Relaxed crystal structures

ZrSnTe (P4/nmm), relaxed in r2SCAN+rVV10:
{"group": "P4/nmm", "origin": 2, "cell": {"a": 4.078, "c": 8.75}, "sites": [["Zr", "2c", 0.25, 0.25, 0.2638], ["Sn", "2a", 0.75, 0.25, 0], ["Te", "2c", 0.25, 0.25, 0.6196]]}

Zr2SnC (P63/mmc), relaxed in r2SCAN+rVV10:
{"group": "P6_3/mmc", "cell": {"a": 3.369, "c": 14.586}, "sites": [["Zr", "4f", "1/3", "2/3", 0.0854], ["Sn", "2d", "1/3", "2/3", 0.75], ["C", "2a", 0, 0, 0]]}

Zr2SnB (P63/mmc), relaxed in r2SCAN+rVV10:
{"group": "P6_3/mmc", "cell": {"a": 3.47, "c": 14.776}, "sites": [["Zr", "4f", "1/3", "2/3", 0.0873], ["Sn", "2d", "1/3", "2/3", 0.75], ["B", "2a", 0, 0, 0]]}

Zr2SnN (P63/mmc), relaxed in r2SCAN+rVV10:
{"group": "P6_3/mmc", "cell": {"a": 3.294, "c": 14.602}, "sites": [["Zr", "4f", "1/3", "2/3", 0.086], ["Sn", "2d", "1/3", "2/3", 0.75], ["N", "2a", 0, 0, 0]]}

Zr5Sn2N3 (R-3m), relaxed in r2SCAN+rVV10:
{"group": "R-3m", "cell": {"a": 3.259, "c": 52.304}, "sites": [["Zr", "3b", 0, 0, 0.5], ["Zr", "6c", 0, 0, 0.309], ["Zr", "6c", 0, 0, 0.2169], ["Sn", "6c", 0, 0, 0.4038], ["N", "3a", 0, 0, 0], ["N", "6c", 0, 0, 0.1421]]}

Zr5Sn2C3 (R-3m), relaxed in r2SCAN+rVV10:
{"group": "R-3m", "cell": {"a": 3.367, "c": 51.783}, "sites": [["Zr", "3b", 0, 0, 0.5], ["Zr", "6c", 0, 0, 0.3094], ["Zr", "6c", 0, 0, 0.2163], ["Sn", "6c", 0, 0, 0.4039], ["C", "3a", 0, 0, 0], ["C", "6c", 0, 0, 0.1397]]}
